Relaxed structures: monolayer SnSe on Au(100)

The learned potential PET-MAD placed the sheet on the contact. DFT then relaxed the sheet and the contact's outer planes.

The sheet on a slab of the contact (Au45Se8Sn8), relaxed in r2SCAN+rVV10:
61
Lattice="8.3263 0 0 0 9.0005 0 0 0 28.1285" pbc="T T F"
Au 0 0 7.092
Au 2.775 0 7.092
Au 5.551 0 7.092
Au 0 3 7.092
Au 2.775 3 7.092
Au 5.551 3 7.092
Au 0 6 7.092
Au 2.775 6 7.092
Au 5.551 6 7.092
Au 1.388 1.5 9.134
Au 4.163 1.5 9.134
Au 6.939 1.5 9.134
Au 1.388 4.5 9.134
Au 4.163 4.5 9.134
Au 6.939 4.5 9.134
Au 1.388 7.5 9.134
Au 4.163 7.5 9.134
Au 6.939 7.5 9.134
Au 0 0 11.199
Au 2.775 0 11.199
Au 5.551 0 11.199
Au 0 3 11.199
Au 2.775 3 11.199
Au 5.551 3 11.199
Au 0 6 11.199
Au 2.775 6 11.199
Au 5.551 6 11.199
Au 1.388 1.5 13.264
Au 4.163 1.5 13.264
Au 6.939 1.5 13.264
Au 1.388 4.5 13.264
Au 4.163 4.5 13.264
Au 6.939 4.5 13.264
Au 1.388 7.5 13.264
Au 4.163 7.5 13.264
Au 6.939 7.5 13.264
Au 2.776 0.002 15.309
Au 0.009 2.989 15.329
Au 2.776 2.992 15.274
Au 5.542 2.989 15.329
Au 5.556 8.976 15.327
Au 8.321 8.977 15.327
Au 2.776 6.021 15.358
Au 5.557 6.02 15.351
Au 8.32 6.021 15.351
Sn 6.938 4.973 17.804
Sn 6.938 0.325 17.896
Sn 2.775 4.861 17.855
Sn 2.774 0.298 18.001
Se 0.67 3.027 18.122
Se 4.878 3.027 18.122
Se 0.682 7.496 18.386
Se 4.867 7.496 18.386
Se 6.937 0.828 20.65
Se 2.774 5.273 20.611
Se 6.937 5.276 20.635
Se 2.774 0.839 20.675
Sn 0.668 2.672 20.882
Sn 4.88 2.672 20.882
Sn 0.686 7.085 21.05
Sn 4.863 7.085 21.05

The sheet on a slab of the contact (Au54Se8Sn8), relaxed in r2SCAN+rVV10:
70
Lattice="8.3263 0 0 0 9.0005 0 0 0 30.2434" pbc="T T F"
Au 1.388 1.5 7.136
Au 4.163 1.5 7.136
Au 6.939 1.5 7.136
Au 1.388 4.5 7.136
Au 4.163 4.5 7.136
Au 6.939 4.5 7.136
Au 1.388 7.5 7.136
Au 4.163 7.5 7.136
Au 6.939 7.5 7.136
Au 0 0 9.173
Au 2.775 0 9.173
Au 5.551 0 9.173
Au 0 3 9.173
Au 2.775 3 9.173
Au 5.551 3 9.173
Au 0 6 9.173
Au 2.775 6 9.173
Au 5.551 6 9.173
Au 1.388 1.5 11.23
Au 4.163 1.5 11.23
Au 6.939 1.5 11.23
Au 1.388 4.5 11.23
Au 4.163 4.5 11.23
Au 6.939 4.5 11.23
Au 1.388 7.5 11.23
Au 4.163 7.5 11.23
Au 6.939 7.5 11.23
Au 0 0 13.288
Au 2.775 0 13.288
Au 5.551 0 13.288
Au 0 3 13.288
Au 2.775 3 13.288
Au 5.551 3 13.288
Au 0 6 13.288
Au 2.775 6 13.288
Au 5.551 6 13.288
Au 1.388 1.5 15.345
Au 4.163 1.5 15.345
Au 6.939 1.5 15.345
Au 1.388 4.5 15.345
Au 4.163 4.5 15.345
Au 6.939 4.5 15.345
Au 1.388 7.5 15.345
Au 4.163 7.5 15.345
Au 6.939 7.5 15.345
Au 0 0.006 17.387
Au 0 2.992 17.351
Au 2.768 2.993 17.402
Au 5.559 2.992 17.402
Au 0 6.014 17.433
Au 2.784 6.02 17.423
Au 5.542 6.02 17.424
Au 2.783 8.98 17.401
Au 5.544 8.98 17.402
Sn 0.007 4.889 19.947
Sn 4.171 4.99 19.892
Sn 4.171 0.327 19.979
Sn 0.007 0.303 20.084
Se 2.109 3.041 20.184
Se 6.232 3.04 20.186
Se 2.101 7.501 20.475
Se 6.241 7.501 20.479
Se 4.17 0.831 22.726
Se 0.008 5.281 22.71
Se 4.171 5.282 22.727
Se 0.008 0.84 22.753
Sn 2.114 2.681 22.943
Sn 6.227 2.681 22.944
Sn 2.098 7.092 23.141
Sn 6.243 7.091 23.143
